Relaxed structures: Pnma Sb2S3(100) on I4/mmm Sr2ZnN2(001)

1 cell of Sb2S3(100) on 3 of Sr2ZnN2(001), with [010] along [010]; the film is strained by +2.7% and +0.1% in the plane and −0.9% along its normal. The learned potential PET-MAD placed the film on the substrate, for up to three pairs of terminations. DFT then relaxed up to 6 Å on each side of the interface, with the rest of the substrate held and the rest of the film rigid, and the same atoms of each slab alone.

The interface (24 N, 24 S, 16 Sb, 24 Sr and 12 Zn atoms), relaxed in r2SCAN+rVV10:
100
Lattice="3.8412 0 0 0 11.5236 0 0 0 60.48" pbc="T T F"
Sr 0.005 0.002 6.552
Sr 0.005 3.843 6.552
Sr 0.005 7.684 6.552
N 1.924 1.92 6.842
N 1.924 5.762 6.842
N 1.924 9.603 6.842
Zn 1.922 1.922 8.662
Zn 1.922 5.763 8.662
Zn 1.922 9.604 8.662
N 1.92 1.92 10.486
N 1.92 5.762 10.486
N 1.92 9.603 10.486
Sr 3.837 0 10.668
Sr 3.837 3.841 10.668
Sr 3.837 7.682 10.668
Sr 1.921 1.921 13.012
Sr 1.921 5.762 13.012
Sr 1.921 9.603 13.012
N 0 0 13.209
N 0 3.841 13.209
N 0 7.682 13.209
Zn 0 0 15.035
Zn 0 3.841 15.035
Zn 0 7.682 15.035
N 0 0 16.861
N 0 3.841 16.861
N 0 7.682 16.861
Sr 1.921 1.921 17.057
Sr 1.921 5.762 17.057
Sr 1.921 9.603 17.057
Sr 0 0 19.404
Sr 0 3.841 19.404
Sr 0 7.682 19.404
N 1.921 1.921 19.601
N 1.921 5.762 19.601
N 1.921 9.603 19.601
Zn 1.921 1.921 21.427
Zn 1.921 5.762 21.427
Zn 1.921 9.603 21.427
N 1.921 1.921 23.253
N 1.921 5.762 23.253
N 1.921 9.603 23.253
Sr 0 0 23.449
Sr 0 3.841 23.449
Sr 0 7.682 23.449
Sr 1.919 1.921 25.803
Sr 1.919 5.766 25.808
Sr 1.919 9.604 25.804
N 3.84 0 25.937
N 3.84 3.84 25.971
N 3.839 7.683 25.983
Zn 3.835 3.867 27.798
Zn 3.835 7.711 27.813
Zn 3.837 11.506 27.758
N 3.826 3.921 29.604
N 3.829 7.721 29.624
N 3.832 11.508 29.555
Sr 1.907 5.811 29.93
Sr 1.916 1.868 29.968
Sr 1.911 9.653 30.019
S 0.001 2.225 32.429
S 1.922 10.84 33.041
Sb 1.93 4.035 33.096
S 0.002 5.721 34.044
Sb 0.001 0.48 34.231
Sb 1.924 8.028 34.955
S 1.925 2.998 35.338
S 0.002 9.344 35.965
Sb 0.006 4.715 36.424
S 1.924 6.534 36.969
S 0.001 0.707 37.991
Sb 1.926 10.477 38.658
S 1.921 3.536 38.914
S 0.006 8.687 39.737
Sb 0.001 2.256 39.971
Sb 1.931 6.333 40.661
S 1.92 11.451 40.915
S 0.012 5.072 41.729
Sb 0.003 9.659 41.998
S 1.92 7.895 42.636
S 0.005 2.123 43.666
Sb 1.921 3.881 44.317
S 1.923 10.811 44.587
S 0 5.672 45.399
Sb 0.003 0.565 45.639
Sb 1.916 8.013 46.343
S 1.924 2.911 46.578
S 3.834 9.277 47.406
Sb 0.001 4.705 47.656
S 1.924 6.465 48.323
S 3.837 0.761 49.314
Sb 1.918 10.495 49.975
S 1.92 3.584 50.322
S 0.003 8.754 51.025
Sb 0 2.229 51.325
Sb 1.92 6.162 52.092
S 1.921 11.494 52.218
S 3.841 5.027 53.249
Sb 3.841 9.615 53.301
S 1.92 7.929 53.963

The strained slab of Pnma Sb2S3(100) alone (24 S and 16 Sb atoms), relaxed in r2SCAN+rVV10:
40
Lattice="3.8412 0 0 0 11.5236 0 0 0 35.84" pbc="T T F"
S 0 2.29 7.11
Sb 1.92 3.987 7.779
S 1.922 10.917 7.844
S 0 5.846 8.856
Sb 0.001 0.553 8.989
Sb 1.921 8.164 9.752
S 1.921 3.119 10.051
S 0 9.495 10.77
Sb 0 4.872 11.107
S 1.921 6.676 11.751
S 3.84 0.846 12.75
Sb 1.923 10.617 13.418
S 1.919 3.675 13.672
S 0.004 8.826 14.496
Sb 3.84 2.396 14.73
Sb 1.928 6.472 15.42
S 1.918 0.067 15.674
S 0.01 5.212 16.488
Sb 0 9.799 16.757
S 1.918 8.035 17.395
S 0.002 2.263 18.425
Sb 1.919 4.02 19.076
S 1.921 10.95 19.346
S 3.839 5.811 20.158
Sb 0.001 0.704 20.398
Sb 1.914 8.152 21.102
S 1.922 3.05 21.337
S 3.832 9.416 22.165
Sb 3.84 4.845 22.415
S 1.922 6.605 23.082
S 3.835 0.901 24.073
Sb 1.915 10.634 24.734
S 1.918 3.724 25.081
S 0.001 8.893 25.784
Sb 3.839 2.368 26.084
Sb 1.918 6.301 26.851
S 1.918 0.11 26.977
S 3.838 5.166 28.008
Sb 3.838 9.754 28.06
S 1.918 8.069 28.722
